Relaxed structures: P63/mmc CuAlO2(10-10) on Fd-3m Si(100)

2 cells of CuAlO2(10-10) on 4 of Si(100), with [1-210] along [001]; the film is strained by −3.9% and −4.2% in the plane and +2.2% along its normal. The learned potential PET-MAD placed the film on the substrate, for up to three pairs of terminations. DFT then relaxed up to 6 Å on each side of the interface, with the rest of the substrate held and the rest of the film rigid, and the same atoms of each slab alone.

The interface (32 Al, 32 Cu, 8 H, 64 O and 68 Si atoms), relaxed in r2SCAN+rVV10:
204
Lattice="3.8403 3.8403 0 -7.6806 7.6806 0 0 0 57.6" pbc="T T F"
H -1.918 5.5 6.731
H 1.923 5.5 6.731
H -5.758 9.34 6.731
H -1.918 9.34 6.731
H -1.926 3.691 7.88
H 1.915 3.691 7.88
H -5.766 7.531 7.88
H -1.926 7.531 7.88
Si -1.921 2.223 8.104
Si 1.92 2.223 8.104
Si -5.761 6.063 8.104
Si -1.921 6.063 8.104
Si -0.001 1.896 9.396
Si -3.842 5.736 9.396
Si -0.001 5.736 9.396
Si -3.842 9.576 9.396
Si 0 3.818 10.752
Si -3.84 7.658 10.752
Si 0 7.658 10.752
Si -3.84 11.498 10.752
Si -1.921 3.842 12.108
Si 1.92 3.842 12.108
Si -5.761 7.683 12.108
Si -1.921 7.683 12.108
Si -1.92 1.92 13.463
Si 1.92 1.92 13.463
Si -5.76 5.76 13.463
Si -1.92 5.76 13.463
Si 0 1.92 14.82
Si -3.84 5.76 14.82
Si 0 5.76 14.82
Si -3.84 9.601 14.82
Si 0 0 16.178
Si -3.84 3.84 16.178
Si 0 3.84 16.178
Si -3.84 7.681 16.178
Si -1.92 3.84 17.536
Si 1.92 3.84 17.536
Si -5.76 7.681 17.536
Si -1.92 7.681 17.536
Si -1.92 1.92 18.894
Si 1.92 1.92 18.894
Si -5.76 5.76 18.894
Si -1.92 5.76 18.894
Si 0 1.92 20.251
Si -3.84 5.76 20.251
Si 0 5.76 20.251
Si -3.84 9.601 20.251
Si 0 0 21.609
Si -3.84 3.84 21.609
Si 0 3.84 21.609
Si -3.84 7.681 21.609
Si -1.92 3.84 22.967
Si 1.92 3.84 22.967
Si -5.76 7.681 22.967
Si -1.92 7.681 22.967
Si -1.92 1.92 24.325
Si 1.92 1.92 24.325
Si -5.76 5.76 24.325
Si -1.92 5.76 24.325
Si -0.001 1.906 25.604
Si -3.837 5.764 25.66
Si -0.012 5.761 25.738
Si -3.833 9.588 25.733
Si -0.048 3.737 27.012
Si -7.604 7.754 27.012
Si -3.841 3.905 27.079
Si -3.86 7.619 27.087
Si 1.946 3.773 28.235
Si -1.939 7.726 28.438
Si -1.92 3.741 28.488
Si -5.766 7.659 28.527
Si 1.143 5.54 29.493
Si -1.212 5.749 29.525
Si -5.012 9.671 29.576
Si -2.551 9.585 29.842
O 2.106 2.416 31.154
O -1.525 6.028 31.186
Cu 0.483 4.288 31.434
O -0.23 1.007 31.508
Cu -1.568 2.379 31.474
O -2.972 3.724 31.549
Cu -5.767 5.891 31.998
Al -0.701 7.233 32.349
Al -4.393 10.962 32.345
Al 1.284 1.328 32.393
Al -2.661 5.256 32.391
O -4.328 5.063 33.152
O -2.3 6.866 33.244
O -6.6 7.368 33.19
Cu -3.551 8.121 33.26
O -4.795 9.382 33.267
Cu -0.652 3.347 33.82
Cu 1.244 5.239 33.852
O 0.609 2.055 33.984
O 2.538 3.975 33.962
O -1.956 4.598 33.995
O -0.029 6.527 33.979
Al 0.332 0.41 34.828
Al -3.601 4.327 34.83
Al 2.209 2.38 34.868
Al -1.632 6.206 34.867
O -3.253 5.907 35.697
Cu -4.503 7.187 35.736
O -1.335 7.825 35.697
O -5.778 8.443 35.707
Cu -2.61 9.08 35.735
O -3.859 10.361 35.706
O -0.371 1.109 36.501
Cu -1.639 2.373 36.519
O 1.546 3.034 36.517
O -2.905 3.639 36.507
Cu 0.283 4.296 36.542
O -0.981 5.556 36.521
Al 1.242 1.415 37.362
Al 3.162 3.335 37.362
Al -2.598 5.256 37.363
Al -0.678 7.176 37.363
O -4.21 4.955 38.201
Cu -5.477 6.218 38.194
O -2.29 6.875 38.201
O -6.747 7.477 38.201
Cu -3.557 8.138 38.194
O -4.826 9.397 38.201
O 0.59 2.075 39.031
Cu -0.677 3.338 39.036
O 2.51 3.995 39.031
O -1.946 4.598 39.033
Cu 1.243 5.258 39.036
O -0.026 6.518 39.033
Al 0.282 0.455 39.87
Al 2.202 2.375 39.87
Al -3.558 4.295 39.871
Al -1.638 6.216 39.871
O -3.25 5.915 40.709
Cu -4.517 7.178 40.702
O -1.33 7.835 40.709
O -5.787 8.437 40.709
Cu -2.596 9.098 40.702
O -3.866 10.357 40.709
O -0.37 1.115 41.539
Cu -1.637 2.378 41.544
O 1.55 3.035 41.539
O -2.906 3.638 41.541
Cu 0.283 4.298 41.544
O -0.986 5.558 41.541
Al 1.242 1.415 42.378
Al 3.162 3.335 42.378
Al -2.598 5.256 42.38
Al -0.678 7.176 42.38
O -4.21 4.955 43.217
Cu -5.477 6.218 43.21
O -2.29 6.875 43.217
O -6.747 7.477 43.217
Cu -3.557 8.138 43.21
O -4.826 9.397 43.217
O 0.59 2.075 44.048
O 2.51 3.995 44.048
O -1.946 4.598 44.049
O -0.026 6.518 44.049
Cu -0.677 3.338 44.053
Cu 1.243 5.258 44.053
Al 0.282 0.455 44.886
Al 2.202 2.375 44.886
Al -3.558 4.295 44.888
Al -1.638 6.216 44.888
O -3.249 5.906 45.725
Cu -4.516 7.178 45.719
O -1.328 7.827 45.725
O -5.789 8.445 45.724
Cu -2.596 9.098 45.719
O -3.869 10.365 45.724
O -0.377 1.115 46.56
Cu -1.636 2.378 46.573
O 1.543 3.035 46.56
O -2.9 3.636 46.562
Cu 0.284 4.298 46.573
O -0.979 5.557 46.562
Al 1.227 1.429 47.402
Al 3.147 3.349 47.402
Al -2.585 5.242 47.403
Al -0.665 7.162 47.403
O -4.215 4.951 48.197
Cu -5.478 6.217 48.194
O -2.294 6.871 48.197
O -6.745 7.48 48.196
Cu -3.558 8.137 48.194
O -4.825 9.4 48.196
O 0.596 2.061 49.15
Cu -0.679 3.337 49.077
O 2.516 3.981 49.15
Cu 1.242 5.257 49.077
O -1.954 4.61 49.154
O -0.034 6.53 49.154
Al -3.681 4.417 49.904
Al -1.761 6.337 49.904
Al -7.28 8.016 49.902
Al -5.36 9.936 49.902
O -3.223 5.879 50.796
O -1.303 7.799 50.796
O -5.819 8.474 50.795
O -3.899 10.394 50.795
Cu -4.52 7.178 50.871
Cu -2.6 9.098 50.871

The strained slab of P63/mmc CuAlO2(10-10) alone (32 Al, 32 Cu and 64 O atoms), relaxed in r2SCAN+rVV10:
128
Lattice="3.8403 3.8403 0 -7.6806 7.6806 0 0 0 33.6" pbc="T T F"
O -0.342 1.065 7.127
Cu -1.64 2.364 7.079
O 1.578 2.986 7.127
O -2.939 3.662 7.128
Cu 0.28 4.284 7.079
O -1.019 5.583 7.128
Al 1.116 1.527 8.023
Al 3.037 3.447 8.023
Al -2.476 5.12 8.025
Al -0.556 7.04 8.025
O -4.207 4.931 8.774
O -2.287 6.851 8.774
O -6.753 7.477 8.772
O -4.833 9.397 8.772
Cu -5.48 6.204 8.86
Cu -3.56 8.124 8.86
O 0.586 2.058 9.723
Cu -0.679 3.324 9.742
O 2.506 3.978 9.723
O -1.945 4.589 9.724
Cu 1.241 5.244 9.742
O -0.025 6.509 9.724
Al 0.297 0.427 10.52
Al 2.217 2.347 10.52
Al -3.576 4.3 10.521
Al -1.655 6.22 10.521
O -3.259 5.903 11.362
Cu -4.519 7.164 11.353
O -1.339 7.824 11.362
O -5.781 8.424 11.361
Cu -2.599 9.084 11.353
O -3.86 10.344 11.361
O -0.368 1.093 12.197
Cu -1.639 2.364 12.207
O 1.552 3.013 12.197
O -2.91 3.633 12.199
Cu 0.281 4.284 12.207
O -0.99 5.554 12.199
Al 1.241 1.403 13.041
Al 3.161 3.323 13.041
Al -2.599 5.244 13.042
Al -0.679 7.164 13.042
O -4.211 4.943 13.88
Cu -5.478 6.205 13.873
O -2.291 6.863 13.88
O -6.748 7.465 13.88
Cu -3.558 8.126 13.873
O -4.827 9.385 13.88
O 0.589 2.063 14.71
Cu -0.678 3.326 14.715
O 2.509 3.983 14.71
O -1.947 4.586 14.712
Cu 1.242 5.246 14.715
O -0.027 6.506 14.712
Al 0.281 0.443 15.549
Al 2.201 2.363 15.549
Al -3.559 4.283 15.55
Al -1.639 6.204 15.55
O -3.251 5.903 16.388
Cu -4.518 7.165 16.381
O -1.331 7.823 16.388
O -5.788 8.425 16.388
Cu -2.598 9.086 16.381
O -3.867 10.345 16.388
O -0.372 1.103 17.218
Cu -1.638 2.365 17.224
O 1.549 3.023 17.218
O -2.907 3.626 17.22
Cu 0.282 4.286 17.224
O -0.987 5.546 17.22
Al 1.241 1.403 18.057
Al 3.161 3.323 18.057
Al -2.599 5.244 18.059
Al -0.679 7.164 18.059
O -4.211 4.943 18.896
Cu -5.478 6.205 18.889
O -2.291 6.863 18.896
O -6.748 7.465 18.896
Cu -3.558 8.126 18.889
O -4.827 9.385 18.896
O 0.589 2.063 19.727
Cu -0.678 3.326 19.732
O 2.509 3.983 19.727
O -1.947 4.586 19.728
Cu 1.242 5.246 19.732
O -0.027 6.506 19.728
Al 0.281 0.443 20.565
Al 2.201 2.363 20.565
Al -3.559 4.283 20.567
Al -1.639 6.204 20.567
O -3.25 5.894 21.404
Cu -4.518 7.165 21.398
O -1.33 7.814 21.404
O -5.79 8.433 21.404
Cu -2.597 9.086 21.398
O -3.87 10.353 21.404
O -0.379 1.103 22.239
O 1.542 3.023 22.239
O -2.901 3.624 22.241
O -0.98 5.544 22.241
Cu -1.637 2.366 22.252
Cu 0.283 4.286 22.252
Al 1.226 1.417 23.081
Al 3.146 3.337 23.081
Al -2.586 5.229 23.082
Al -0.666 7.15 23.082
O -4.216 4.939 23.876
Cu -5.479 6.205 23.873
O -2.296 6.859 23.876
O -6.746 7.468 23.875
Cu -3.559 8.125 23.873
O -4.826 9.388 23.875
O 0.594 2.049 24.829
Cu -0.68 3.325 24.756
O 2.515 3.969 24.829
O -1.955 4.598 24.833
Cu 1.24 5.245 24.756
O -0.035 6.518 24.833
Al -3.682 4.405 25.583
Al -1.762 6.325 25.583
Al -7.281 8.004 25.581
Al -5.361 9.924 25.581
O -3.224 5.867 26.476
O -1.304 7.787 26.476
O -5.82 8.462 26.474
O -3.9 10.382 26.474
Cu -4.521 7.166 26.55
Cu -2.601 9.086 26.55
